Relaxed structures from a DFT study of interstitial O in amorphous Ga-Zn oxide (Ga:Zn = 1:5)

They can include metastable forms and reference structures, such as a clean host or a free molecule. Learned potentials proposed many of the starting structures, and made any amorphous part.

A periodic cell (Ga12O79Zn60), relaxed in r2SCAN:
151
Lattice="12.4148 0 0 0 12.4148 0 0 0 12.4148" pbc="T T T"
Zn 11.107 8.279 0.249
Ga 0.391 11.435 0.209
Zn 9.113 6.014 0.737
Zn 10.686 1.411 0.882
O 1.655 4.761 0.958
O 9.374 7.892 1.037
Zn 5.406 0.233 1.248
O 4.646 5.182 1.226
O 10.986 5.095 1.299
O 0.216 7.914 1.291
O 5.104 8.386 1.346
Zn 7.657 9.545 1.298
O 3.551 0.578 1.384
O 6.539 7.914 1.41
O 9.75 12.172 1.532
Zn 6.853 3.255 1.622
O 7.719 5.021 1.663
Zn 0.51 6.141 1.74
O 6.817 1.396 1.948
O 6.362 11.029 1.86
Zn 6.11 6.142 2.082
O 0.631 11.238 2.055
Ga 3.064 4.996 2.152
Zn 0.498 9.321 2.511
Zn 2.696 11.767 2.544
Zn 7.899 12.154 2.516
O 11.372 2.133 2.611
Ga 11.224 4 2.814
O 2.433 6.527 2.939
Zn 9.416 8.205 2.937
Zn 5.209 9.808 2.863
Zn 0.218 0.637 3.054
O 8.575 10.114 3.09
Zn 10.348 11.07 3.187
O 3.619 3.704 3.366
O 3.438 10.244 3.353
O 0.241 4.876 3.539
O 11 9.24 3.47
Zn 8.291 4.84 3.57
O 1.957 0.724 3.768
O 6.74 3.644 3.788
O 5.306 6.038 3.928
O 8.483 6.778 3.938
Zn 6.67 1.67 3.986
O 9.866 3.85 4.048
O 8.354 0.725 4.229
Zn 10.127 1.567 4.236
Ga 3.102 2.062 4.17
Zn 0.903 6.651 4.35
O 0.995 8.652 4.324
O 11.336 12.276 4.334
Ga 5.117 4.184 4.463
Zn 3.591 6.838 4.459
O 6.175 9.021 4.458
O 4.839 1.624 4.604
Zn 6.692 7.168 4.773
Zn 2.552 9.669 4.896
Zn 7.883 9.907 4.899
Ga 11.721 8.845 5.113
Zn 0.926 4.153 5.217
O 11.519 7.042 5.413
O 2.218 2.829 5.612
Zn 9.536 6.956 5.567
O 2.171 5.785 5.662
O 3.587 8.225 5.836
Zn 0.105 11.712 5.813
Zn 10.385 3.899 5.982
Zn 5.101 9.389 6.031
O 10.065 2.03 6.229
O 4.813 4.164 6.248
O 8.939 8.694 6.205
Zn 8.454 0.681 6.314
Zn 5.013 1.109 6.449
O 1.729 10.6 6.411
O 7.947 11.134 6.397
O 11.546 10.017 6.509
O 5.03 11.345 6.472
O 6.862 6.564 6.613
O 12.153 4.217 6.739
O 9.685 5.491 6.81
Zn 2.987 4.335 6.928
O 6.82 1.45 7.014
O 0.278 0.668 7.113
Zn 11.822 6.13 7.149
Zn 2.553 7.122 7.104
Zn 1.774 1.812 7.236
Zn 9.7 10.315 7.226
Zn 3.204 11.396 7.295
O 3.435 0.893 7.542
Zn 5.434 5.556 7.462
Ga 11.067 1.258 7.621
Zn 8.089 5.289 7.616
Zn 7.657 8.107 7.577
Ga 6.519 11.175 7.568
Zn 0.706 9.494 7.672
O 0.807 7.494 7.84
O 6.11 9.274 7.769
O 9.829 12.333 7.779
O 3.728 6.015 8.176
O 1.948 3.467 8.381
Zn 6.709 2.635 8.497
O 6.767 4.647 8.737
Zn 0.044 3.939 8.799
O 11.606 5.757 9.113
O 11.422 2.186 9.219
O 9.547 9.923 9.227
O 3.66 10.918 9.184
O 8.285 7.298 9.281
Zn 4.929 9.388 9.305
O 6.926 11.684 9.268
Zn 4.025 0.413 9.427
Zn 8.83 11.859 9.365
O 5.046 2.114 9.499
Zn 3.301 2.936 9.648
O 0.616 9.371 9.61
Ga 0.32 7.28 9.718
Zn 9.97 6.426 9.949
Zn 3.512 6.536 9.99
O 7.947 2.264 10.065
Zn 7.111 6.032 10.206
Zn 11.2 9.719 10.169
Zn 8.164 9.038 10.31
Zn 9.861 1.863 10.355
O 3.642 8.432 10.45
Zn 2.352 9.93 10.411
O 2.431 1.314 10.493
Zn 0.543 1.691 10.741
O 1.633 6.421 10.681
O 11.183 7.763 10.763
O 6.27 9.184 10.756
O 9.809 0.033 10.88
Zn 6.245 1.678 10.989
O 0.343 3.713 11.008
O 3.43 4.335 11.02
O 5.428 6.273 11.07
Zn 6.469 11.07 11.161
O 8.813 5.469 11.252
Zn 8.196 3.657 11.426
Ga 1.723 4.807 11.549
O 5.361 0.108 11.642
Zn 5.015 8.134 11.85
Ga 4.991 4.685 11.924
O 1.993 11.08 11.873
Zn 3.07 0.323 12.012
O 8.26 10.293 12.003
O 6.305 3.401 12.09
Zn 11.285 4.06 12.134
O 11.325 10.323 12.135
O 9.877 2.776 12.152
O 12.284 0.77 12.323
Ga 9.736 11.334 12.286

A periodic cell (Ga12O79Zn60), relaxed in HSE06:
151
Lattice="12.4148 0 0 0 12.4148 0 0 0 12.4148" pbc="T T T"
Zn 11.121 8.272 0.247
Ga 0.387 11.434 0.212
Zn 9.117 6.004 0.728
Zn 10.68 1.405 0.885
O 1.673 4.761 0.953
O 9.393 7.874 1.033
O 4.653 5.179 1.228
Zn 5.413 0.243 1.254
O 10.997 5.08 1.296
O 0.229 7.905 1.287
O 5.116 8.411 1.341
Zn 7.641 9.567 1.312
O 3.558 0.575 1.384
O 6.512 7.94 1.431
O 9.746 12.165 1.526
Zn 6.823 3.272 1.628
O 7.719 5.028 1.666
Zn 0.518 6.13 1.737
O 6.365 11.044 1.888
O 6.818 1.412 1.954
Zn 6.115 6.151 2.076
O 0.627 11.235 2.05
Ga 3.072 4.995 2.151
Zn 0.509 9.312 2.505
Zn 7.903 12.175 2.518
O 11.367 2.136 2.608
Zn 2.695 11.783 2.554
Ga 11.227 3.997 2.812
O 2.433 6.516 2.94
Zn 9.42 8.204 2.924
Zn 5.199 9.823 2.878
Zn 0.216 0.64 3.053
O 8.584 10.107 3.092
Zn 10.355 11.063 3.178
O 3.632 3.71 3.365
O 3.432 10.263 3.37
O 0.235 4.88 3.536
O 11.007 9.237 3.464
Zn 8.299 4.84 3.563
O 1.956 0.757 3.748
O 6.732 3.658 3.787
O 5.308 6.053 3.925
O 8.488 6.779 3.941
Zn 6.666 1.687 3.985
O 9.874 3.856 4.044
O 8.35 0.731 4.233
Zn 10.128 1.559 4.244
Ga 3.113 2.07 4.17
O 0.992 8.648 4.32
O 11.339 12.273 4.328
Zn 0.902 6.649 4.356
Ga 5.118 4.21 4.457
Zn 3.588 6.841 4.456
O 6.176 9.026 4.468
O 4.833 1.597 4.596
Zn 6.701 7.174 4.771
Zn 2.54 9.667 4.901
Zn 7.885 9.907 4.9
Ga 11.721 8.843 5.102
Zn 0.928 4.155 5.213
O 11.517 7.05 5.416
O 2.223 2.834 5.603
Zn 9.539 6.955 5.57
O 2.169 5.786 5.66
O 3.581 8.229 5.834
Zn 0.091 11.713 5.829
Zn 10.386 3.898 5.979
Zn 5.106 9.376 6.041
O 10.067 2.032 6.231
O 4.808 4.175 6.233
O 8.935 8.688 6.207
Zn 8.448 0.681 6.32
Zn 5.017 1.081 6.438
O 1.724 10.6 6.418
O 7.948 11.128 6.405
O 11.543 10.01 6.496
O 5.032 11.331 6.49
O 6.852 6.567 6.613
O 12.154 4.219 6.731
O 9.682 5.485 6.807
Zn 2.985 4.333 6.921
O 6.817 1.46 7.005
O 0.271 0.681 7.11
Zn 11.823 6.126 7.147
Zn 2.555 7.115 7.1
Zn 1.778 1.813 7.223
Zn 9.701 10.308 7.226
Zn 3.203 11.39 7.302
O 3.432 0.886 7.532
Zn 5.431 5.542 7.467
Ga 11.063 1.263 7.621
Zn 8.075 5.296 7.592
Zn 7.653 8.102 7.579
Ga 6.525 11.155 7.571
Zn 0.694 9.485 7.666
O 0.809 7.491 7.841
O 6.106 9.267 7.778
O 9.833 12.335 7.775
O 3.73 6.021 8.176
O 1.952 3.463 8.378
Zn 6.707 2.622 8.504
O 6.771 4.644 8.73
Zn 0.042 3.933 8.792
O 11.607 5.756 9.111
O 11.413 2.189 9.215
O 9.55 9.917 9.229
O 3.652 10.918 9.191
O 8.282 7.301 9.286
Zn 4.926 9.402 9.319
O 6.935 11.673 9.261
Zn 4.005 0.422 9.413
Zn 8.842 11.845 9.358
O 5.039 2.114 9.497
O 0.614 9.364 9.601
Zn 3.294 2.937 9.662
Ga 0.32 7.273 9.712
Zn 9.97 6.432 9.95
Zn 3.509 6.534 9.991
O 7.944 2.262 10.069
Zn 7.116 6.019 10.198
Zn 11.204 9.711 10.176
Zn 8.157 9.039 10.316
Zn 9.858 1.853 10.359
Zn 2.343 9.923 10.413
O 2.44 1.311 10.504
O 3.637 8.428 10.453
O 1.627 6.415 10.677
Zn 0.556 1.692 10.759
O 11.193 7.758 10.759
O 6.264 9.2 10.761
O 9.793 0.028 10.887
Zn 6.229 1.694 10.991
O 0.356 3.709 11.015
O 3.434 4.346 11.023
O 5.436 6.274 11.074
O 8.816 5.457 11.245
Zn 6.482 11.084 11.155
Zn 8.199 3.646 11.429
Ga 1.728 4.809 11.548
O 5.371 0.113 11.652
Zn 5.013 8.138 11.844
Ga 4.992 4.695 11.925
O 1.982 11.076 11.872
Zn 3.084 0.297 12.015
O 8.259 10.292 12.012
O 9.881 2.771 12.15
O 6.302 3.413 12.091
Zn 11.288 4.046 12.131
O 11.323 10.325 12.134
O 12.276 0.762 12.322
Ga 9.734 11.327 12.284

A periodic cell (Ga12O79Zn60, charge -1, net moment 1 μB), relaxed in r2SCAN:
151
Lattice="12.4148 0 0 0 12.4148 0 0 0 12.4148" pbc="T T T"
Zn 11.168 8.264 0.234
Ga 0.394 11.427 0.224
Zn 8.428 6.407 0.635
Zn 10.716 1.412 0.9
O 1.676 4.734 0.929
O 6.862 7.631 1.049
O 9.449 7.98 1.01
Zn 5.406 0.186 1.198
O 0.314 7.979 1.237
Zn 7.605 9.455 1.225
O 4.618 5.172 1.281
O 3.556 0.546 1.365
O 8.045 4.67 1.393
O 11.263 5.111 1.389
O 4.652 8.403 1.382
O 9.753 12.176 1.529
Zn 6.676 3.259 1.674
Zn 0.554 6.183 1.657
O 6.351 10.95 1.781
O 6.771 1.344 1.968
Zn 5.449 6.757 2.046
O 0.643 11.242 2.073
Ga 3.012 4.918 2.178
Zn 0.529 9.323 2.534
Zn 7.875 12.118 2.498
O 11.385 2.101 2.646
Zn 2.701 11.784 2.569
Ga 11.311 3.983 2.849
Zn 5.146 9.773 2.78
Zn 9.432 8.23 2.907
O 2.398 6.47 2.953
Zn 0.228 0.628 3.09
O 8.57 10.13 3.067
Zn 10.347 11.073 3.182
Zn 8.362 4.827 3.303
O 3.632 3.663 3.384
O 3.454 10.309 3.448
O 11.018 9.243 3.467
O 6.721 3.693 3.694
O 0.332 4.731 3.677
O 1.972 0.746 3.788
O 8.489 6.751 3.826
O 5.221 6.132 3.908
Zn 6.667 1.685 3.98
O 9.886 3.869 4.027
O 8.346 0.726 4.227
Zn 10.118 1.568 4.224
Ga 3.143 2.042 4.245
O 1.005 8.601 4.335
Ga 5.131 4.27 4.403
Zn 0.847 6.553 4.352
O 6.165 9.006 4.401
O 11.336 12.255 4.356
Zn 3.489 6.814 4.541
O 4.868 1.563 4.65
Zn 6.727 7.15 4.687
Zn 2.529 9.659 4.934
Zn 7.869 9.906 4.863
Ga 11.726 8.816 5.111
Zn 0.935 4.062 5.356
O 11.503 7.012 5.393
Zn 9.514 6.915 5.474
O 2.287 2.793 5.703
O 2.144 5.774 5.723
Zn 0.097 11.709 5.842
O 3.564 8.23 5.888
Zn 10.373 3.903 5.95
Zn 5.107 9.375 5.988
O 8.954 8.677 6.13
O 10.067 2.034 6.219
O 4.82 4.24 6.182
Zn 8.45 0.678 6.312
O 1.732 10.613 6.447
O 7.951 11.114 6.382
Zn 5.066 1.1 6.508
O 6.881 6.569 6.532
O 11.556 9.992 6.505
O 5.048 11.326 6.482
O 12.112 4.187 6.813
O 9.685 5.505 6.778
O 6.865 1.514 7.044
Zn 3.027 4.331 6.968
O 0.284 0.684 7.123
Zn 11.761 6.115 7.164
Zn 2.523 7.115 7.157
Zn 9.705 10.3 7.193
Zn 1.813 1.775 7.324
Zn 3.232 11.378 7.332
Zn 5.432 5.619 7.41
Zn 7.68 8.095 7.516
O 3.484 0.869 7.598
Ga 11.067 1.277 7.62
Zn 8.089 5.298 7.578
Ga 6.535 11.115 7.57
O 6.109 9.232 7.749
Zn 0.708 9.493 7.692
O 9.847 12.326 7.744
O 0.758 7.487 7.838
O 3.743 6.029 8.194
O 1.962 3.469 8.411
Zn 6.767 2.661 8.568
O 6.735 4.675 8.662
Zn 0.032 3.933 8.84
O 11.569 5.755 9.135
O 11.4 2.174 9.235
O 8.274 7.304 9.22
O 9.585 9.928 9.2
O 3.696 10.898 9.209
O 6.978 11.673 9.239
Zn 4.94 9.341 9.31
Zn 8.886 11.863 9.351
Zn 4.11 0.383 9.488
O 5.077 2.113 9.514
O 0.648 9.363 9.624
Zn 3.329 2.914 9.662
Ga 0.305 7.265 9.716
Zn 9.938 6.42 9.996
Zn 3.551 6.551 10.026
Zn 7.078 5.991 10.14
O 7.945 2.444 10.207
Zn 11.228 9.725 10.169
Zn 8.184 9.035 10.258
Zn 9.81 1.945 10.381
O 2.417 1.31 10.486
O 3.693 8.426 10.503
Zn 2.394 9.888 10.456
Zn 0.518 1.695 10.743
O 1.634 6.414 10.663
O 6.301 9.194 10.729
O 11.182 7.774 10.752
O 9.781 0.087 10.892
Zn 6.273 1.738 11.037
O 0.334 3.717 10.996
O 3.436 4.328 11.018
O 5.414 6.262 11.064
Zn 6.515 11.085 11.134
O 8.692 5.567 11.24
Ga 1.73 4.793 11.518
O 5.384 0.117 11.589
Zn 8.243 3.745 11.845
Zn 5.177 8.139 11.938
O 1.988 11.071 11.877
Zn 3.016 0.337 12.013
Ga 4.968 4.707 11.963
O 8.27 10.302 11.966
O 11.328 10.345 12.118
O 9.976 2.797 12.176
O 6.2 3.376 12.164
Zn 11.336 4.115 12.224
O 12.313 0.768 12.341
Ga 9.733 11.349 12.276

A periodic cell (Ga12O79Zn60, charge -1, net moment 1 μB), relaxed in HSE06:
151
Lattice="12.4148 0 0 0 12.4148 0 0 0 12.4148" pbc="T T T"
Zn 11.145 8.263 0.242
Ga 0.393 11.424 0.228
Zn 8.383 6.425 0.619
Zn 10.717 1.411 0.905
O 1.676 4.732 0.924
O 6.782 7.666 1.007
O 9.415 7.999 1.01
Zn 5.419 0.187 1.2
O 0.299 7.972 1.234
Zn 7.618 9.455 1.208
O 4.591 5.185 1.267
O 3.568 0.534 1.368
O 8.033 4.681 1.395
O 11.273 5.097 1.39
O 4.633 8.427 1.391
O 9.756 12.172 1.523
Zn 0.553 6.178 1.648
Zn 6.682 3.261 1.678
O 6.365 10.95 1.792
O 6.779 1.348 1.974
Zn 5.436 6.743 2.043
O 0.643 11.237 2.071
Ga 3.001 4.916 2.177
Zn 0.529 9.313 2.528
Zn 7.885 12.124 2.501
O 11.387 2.103 2.646
Zn 2.703 11.791 2.582
Zn 5.166 9.812 2.822
Ga 11.319 3.979 2.851
Zn 9.432 8.235 2.904
O 2.394 6.464 2.954
Zn 0.231 0.628 3.091
O 8.579 10.134 3.078
Zn 10.357 11.07 3.179
Zn 8.374 4.826 3.296
O 3.638 3.668 3.377
O 11.021 9.24 3.468
O 3.458 10.318 3.463
O 6.719 3.702 3.696
O 0.329 4.736 3.679
O 1.975 0.771 3.772
O 8.492 6.752 3.829
O 5.221 6.137 3.906
Zn 6.671 1.697 3.978
O 9.896 3.872 4.023
O 8.346 0.729 4.233
Zn 10.123 1.561 4.232
Ga 3.15 2.051 4.242
O 1.003 8.602 4.33
Ga 5.131 4.277 4.395
Zn 0.846 6.554 4.362
O 6.175 9.008 4.417
O 11.345 12.253 4.354
Zn 3.486 6.809 4.543
O 4.867 1.563 4.644
Zn 6.732 7.149 4.684
Zn 2.522 9.656 4.938
Zn 7.88 9.906 4.871
Ga 11.73 8.816 5.104
Zn 0.938 4.065 5.354
O 11.506 7.021 5.398
Zn 9.523 6.916 5.476
O 2.29 2.797 5.694
O 2.143 5.774 5.721
Zn 10.378 3.903 5.947
O 3.561 8.232 5.885
Zn 0.09 11.71 5.861
Zn 5.112 9.362 6.003
O 8.955 8.672 6.134
O 10.073 2.036 6.222
O 4.813 4.247 6.166
Zn 8.451 0.679 6.318
O 7.958 11.11 6.392
Zn 5.069 1.081 6.496
O 6.869 6.573 6.531
O 11.558 9.986 6.497
O 1.731 10.609 6.456
O 5.054 11.316 6.495
O 12.115 4.191 6.809
O 9.686 5.5 6.771
O 6.863 1.507 7.045
Zn 3.025 4.33 6.964
O 0.279 0.694 7.126
Zn 11.761 6.113 7.168
Zn 2.524 7.109 7.152
Zn 9.713 10.297 7.195
Zn 1.819 1.776 7.311
Zn 3.234 11.374 7.337
Zn 5.429 5.6 7.41
Zn 8.077 5.304 7.544
Zn 7.675 8.092 7.512
O 3.482 0.863 7.59
Ga 11.066 1.284 7.623
Ga 6.543 11.107 7.571
Zn 0.701 9.484 7.691
O 9.855 12.33 7.74
O 0.761 7.482 7.844
O 6.111 9.233 7.756
O 3.743 6.031 8.192
O 1.966 3.463 8.408
Zn 6.763 2.647 8.575
O 6.742 4.664 8.641
Zn 0.029 3.929 8.836
O 11.567 5.756 9.139
O 11.391 2.18 9.233
O 8.27 7.305 9.216
O 9.599 9.923 9.199
O 3.689 10.896 9.215
O 6.993 11.666 9.232
Zn 4.94 9.357 9.325
Zn 8.903 11.851 9.346
Zn 4.089 0.389 9.479
O 5.068 2.112 9.514
O 0.649 9.351 9.621
Zn 3.318 2.91 9.678
Ga 0.303 7.259 9.717
Zn 9.933 6.433 9.995
Zn 3.548 6.548 10.025
Zn 7.081 5.97 10.119
O 7.94 2.449 10.215
Zn 8.181 9.043 10.246
Zn 11.237 9.716 10.182
Zn 9.804 1.948 10.39
O 2.424 1.3 10.499
O 3.702 8.418 10.512
Zn 2.392 9.873 10.464
O 1.63 6.409 10.662
O 6.307 9.212 10.726
Zn 0.527 1.695 10.757
O 11.186 7.769 10.757
O 9.78 0.09 10.89
Zn 6.256 1.755 11.041
O 0.343 3.713 11.001
O 3.431 4.326 11.025
O 5.416 6.24 11.049
Zn 6.531 11.102 11.125
O 8.682 5.572 11.235
Ga 1.731 4.794 11.518
O 5.395 0.121 11.598
Zn 8.245 3.753 11.849
Zn 5.209 8.116 11.919
O 1.979 11.061 11.88
Zn 3.025 0.309 12.022
Ga 4.96 4.705 11.963
O 8.277 10.319 11.957
O 11.325 10.352 12.119
O 9.976 2.797 12.182
O 6.192 3.384 12.174
Zn 11.341 4.103 12.227
O 12.311 0.76 12.344
Ga 9.737 11.356 12.27

A periodic cell (Ga12O79Zn60, charge -1, net moment 1 μB), relaxed in HSE06:
151
Lattice="12.4148 0 0 0 12.4148 0 0 0 12.4148" pbc="T T T"
O 12.342 0.696 0.081
Zn 11.165 8.25 0.217
Ga 0.426 11.334 0.214
Zn 8.933 6.11 0.545
Zn 10.702 1.38 0.96
O 1.683 4.832 1.007
O 9.425 7.902 1.041
Zn 5.372 0.308 1.321
O 11.01 5.036 1.335
O 4.635 5.327 1.254
O 0.226 7.852 1.301
O 3.5 0.499 1.378
Zn 7.513 9.636 1.393
O 9.718 12.139 1.548
Zn 6.778 3.409 1.624
O 6.027 8.275 1.594
O 7.609 5.217 1.661
Zn 0.342 6.048 1.754
O 6.801 1.516 1.89
O 0.697 11.147 2.05
O 6.304 11.14 2.017
Ga 3.059 5.098 2.204
Zn 6.038 6.399 2.152
Zn 0.532 9.247 2.522
Zn 7.884 12.245 2.486
Zn 2.738 11.708 2.606
O 11.398 2.1 2.677
Ga 11.232 3.968 2.826
Zn 9.377 8.191 2.948
Zn 5.263 9.723 2.938
Zn 0.253 0.568 3.034
O 2.492 6.585 3.072
O 8.551 10.065 3.099
Zn 10.329 11.019 3.169
O 3.638 3.727 3.334
O 10.99 9.199 3.444
O 3.477 10.158 3.373
Zn 8.31 4.894 3.504
O 0.236 4.887 3.554
O 6.732 3.699 3.748
O 1.983 0.722 3.764
Zn 6.659 1.733 3.92
O 9.841 3.865 4.017
O 5.293 6.074 4.002
O 8.466 6.802 3.982
O 8.325 0.757 4.192
Zn 10.142 1.521 4.221
Ga 3.101 2.088 4.151
O 11.342 12.222 4.297
Ga 5.114 4.216 4.449
Zn 0.938 6.669 4.398
O 0.984 8.681 4.356
O 4.836 1.612 4.555
O 6.195 9.002 4.555
Zn 3.577 6.794 4.672
Zn 6.697 7.149 4.875
Zn 2.563 9.639 4.941
Zn 7.887 9.906 4.925
Ga 11.697 8.842 5.098
Zn 0.949 4.186 5.223
O 11.519 7.05 5.411
O 2.23 2.849 5.589
Zn 9.552 6.942 5.604
O 2.143 5.835 5.787
Zn 0.075 11.723 5.841
Zn 10.353 3.876 5.959
O 3.602 8.264 5.957
Zn 5.122 9.417 6.102
O 9.996 1.993 6.173
O 4.806 4.106 6.223
O 8.947 8.694 6.223
Zn 8.419 0.69 6.276
Zn 4.972 1.143 6.409
O 1.721 10.634 6.422
O 7.941 11.161 6.388
O 11.511 10.023 6.478
O 5.007 11.375 6.492
O 12.129 4.18 6.693
O 6.816 6.575 6.703
O 9.684 5.457 6.794
Zn 2.956 4.386 6.972
O 0.205 0.725 7.09
O 6.774 1.349 7.08
Zn 11.912 6.096 7.122
Zn 1.722 1.847 7.209
Zn 9.677 10.319 7.24
Zn 3.19 11.436 7.32
Zn 2.715 7.301 7.437
O 3.398 0.945 7.515
Zn 5.464 5.417 7.49
Ga 10.985 1.284 7.609
Zn 7.655 8.158 7.601
Zn 0.668 9.478 7.623
Ga 6.517 11.284 7.567
Zn 8.131 5.402 7.721
O 0.797 7.507 7.837
O 6.177 9.371 7.796
O 9.827 12.291 7.804
O 3.754 5.822 8.233
O 1.888 3.444 8.406
Zn 6.727 2.566 8.557
Zn 12.387 3.883 8.8
O 6.813 4.593 8.808
O 11.134 2.362 9.082
O 11.679 5.751 9.097
O 8.313 7.062 9.133
Zn 4.846 9.394 9.225
O 3.686 11.056 9.225
O 3.228 8.39 9.331
O 9.383 9.829 9.28
O 6.904 11.761 9.279
Zn 4 0.531 9.389
Zn 8.807 11.815 9.381
O 5.015 2.195 9.529
O 0.467 9.449 9.545
Zn 3.252 3.005 9.687
Ga 0.326 7.303 9.691
Zn 10.014 6.389 9.909
Zn 3.502 6.583 10.005
O 7.901 2.156 10.139
Zn 6.999 6.07 10.151
Zn 11.093 9.723 10.165
Zn 2.273 9.955 10.166
Zn 9.876 1.777 10.408
Zn 8.118 8.93 10.498
O 2.513 1.346 10.621
O 1.629 6.493 10.743
O 11.181 7.759 10.737
O 6.065 9.25 10.73
O 9.902 12.331 10.851
O 5.296 6.345 11.046
Zn 6.157 1.744 11.057
O 0.304 3.714 11.126
O 3.364 4.343 11.108
Zn 6.408 11.122 11.093
Zn 0.799 1.82 11.244
O 9.372 5.136 11.283
Zn 8.221 3.591 11.395
Ga 1.657 4.877 11.604
O 5.334 0.14 11.707
O 7.782 7.372 11.726
O 1.98 10.956 11.779
Zn 3.19 0.099 11.976
Zn 11.017 4.163 11.999
Ga 4.915 4.755 11.969
O 6.298 3.54 12.069
Zn 5.852 7.958 12.127
O 8.138 10.363 12.083
O 9.844 2.617 12.213
O 11.294 10.291 12.175
Ga 9.697 11.301 12.306

A periodic cell (Ga12O79Zn60, charge -2), relaxed in r2SCAN:
151
Lattice="12.4148 0 0 0 12.4148 0 0 0 12.4148" pbc="T T T"
Ga 0.401 11.36 0.179
Zn 11.101 8.267 0.282
Zn 8.736 6.335 0.451
Zn 10.738 1.383 0.936
O 1.671 4.835 1.026
O 9.367 8.044 1.131
Zn 5.39 0.29 1.271
O 3.509 0.501 1.348
O 4.644 5.292 1.263
O 0.22 7.891 1.316
O 11.102 5.029 1.394
Zn 7.626 9.5 1.368
Zn 6.802 3.407 1.606
O 6.039 8.249 1.583
O 9.733 12.149 1.559
O 7.625 5.229 1.653
Zn 0.36 6.086 1.75
O 6.804 1.507 1.89
O 6.333 11.103 1.931
O 0.696 11.186 2.031
Zn 6.041 6.38 2.137
Ga 3.063 5.075 2.21
Zn 0.51 9.289 2.536
Zn 7.88 12.19 2.501
Zn 2.766 11.694 2.571
O 11.447 2.063 2.674
Ga 11.297 3.935 2.847
Zn 5.307 9.712 2.884
Zn 9.435 8.2 3.022
Zn 0.285 0.556 3.057
O 2.498 6.577 3.07
O 8.558 10.114 3.133
Zn 10.326 11.056 3.199
O 3.512 10.149 3.345
O 3.645 3.713 3.352
Zn 8.37 4.883 3.465
O 11.016 9.249 3.499
O 0.278 4.847 3.624
O 6.772 3.696 3.743
O 2.026 0.678 3.786
Zn 6.699 1.726 3.921
O 9.867 3.793 4.02
O 5.296 6.061 3.99
O 8.493 6.786 3.986
O 8.356 0.742 4.208
Zn 10.16 1.526 4.235
Ga 3.121 2.072 4.174
O 11.367 12.233 4.335
Zn 0.939 6.648 4.385
O 1.006 8.669 4.359
Ga 5.146 4.197 4.452
O 6.213 9.012 4.537
O 4.873 1.63 4.568
Zn 3.586 6.771 4.67
Zn 6.708 7.15 4.831
Zn 2.597 9.632 4.911
Zn 7.897 9.934 4.94
Ga 11.728 8.841 5.141
Zn 0.95 4.166 5.295
O 11.524 7.038 5.417
O 2.243 2.827 5.617
Zn 9.548 6.941 5.621
O 2.142 5.837 5.804
Zn 0.117 11.702 5.834
O 3.61 8.247 5.943
Zn 10.366 3.835 5.968
Zn 5.121 9.407 6.078
O 10.062 1.954 6.249
O 4.82 4.124 6.231
O 8.973 8.714 6.21
Zn 8.445 0.698 6.313
Zn 5.033 1.184 6.433
O 1.75 10.609 6.41
O 7.951 11.174 6.424
O 11.536 10.025 6.522
O 5.036 11.375 6.47
O 6.82 6.591 6.661
O 12.123 4.151 6.763
O 9.672 5.416 6.757
O 6.834 1.502 7.026
Zn 2.979 4.38 6.987
O 0.274 0.667 7.128
Zn 11.872 6.087 7.136
Zn 1.76 1.829 7.244
Zn 9.695 10.304 7.273
Zn 3.211 11.447 7.29
Zn 2.67 7.296 7.405
O 3.454 0.949 7.508
Zn 5.448 5.496 7.47
Zn 7.677 8.161 7.587
Ga 6.509 11.22 7.589
Ga 11.058 1.216 7.679
Zn 8.131 5.408 7.723
Zn 0.703 9.479 7.655
O 0.759 7.499 7.85
O 6.16 9.333 7.797
O 9.858 12.258 7.862
O 3.73 5.838 8.223
O 1.898 3.446 8.409
Zn 6.726 2.653 8.537
O 6.761 4.653 8.807
Zn 0.002 3.914 8.856
O 8.371 7.024 9.011
O 11.642 5.748 9.102
Zn 4.804 9.377 9.224
O 3.681 11.06 9.196
O 11.369 2.173 9.256
O 3.15 8.423 9.264
O 9.331 9.808 9.303
O 6.869 11.802 9.271
Zn 4.054 0.512 9.407
Zn 8.771 11.794 9.407
O 5.029 2.202 9.518
O 0.435 9.452 9.567
Zn 3.246 2.966 9.69
Ga 0.3 7.289 9.718
Zn 9.978 6.406 9.921
Zn 3.444 6.632 9.985
O 7.935 2.267 10.114
Zn 6.944 6.109 10.138
Zn 11.046 9.689 10.179
Zn 2.25 9.997 10.153
O 2.4 1.3 10.502
Zn 9.85 1.801 10.451
Zn 8.062 8.858 10.521
O 1.617 6.446 10.739
O 5.977 9.298 10.745
O 11.168 7.748 10.789
Zn 0.548 1.751 10.857
O 9.823 12.356 10.879
Zn 6.208 1.783 11.039
O 5.107 6.356 11.014
O 0.255 3.734 11.087
Zn 6.384 11.133 11.122
O 3.326 4.178 11.195
Zn 8.232 3.695 11.42
O 9.427 5.194 11.352
Ga 1.646 4.816 11.616
O 7.588 7.257 11.562
O 5.335 0.202 11.665
O 1.974 10.975 11.774
Ga 4.88 4.757 11.949
Zn 3.071 0.226 11.959
O 6.308 3.571 12.053
Zn 11.019 4.21 12.056
Zn 5.8 7.929 12.098
O 8.124 10.338 12.054
O 9.832 2.649 12.246
O 11.275 10.295 12.169
Ga 9.671 11.294 12.322
O 12.312 0.709 12.364
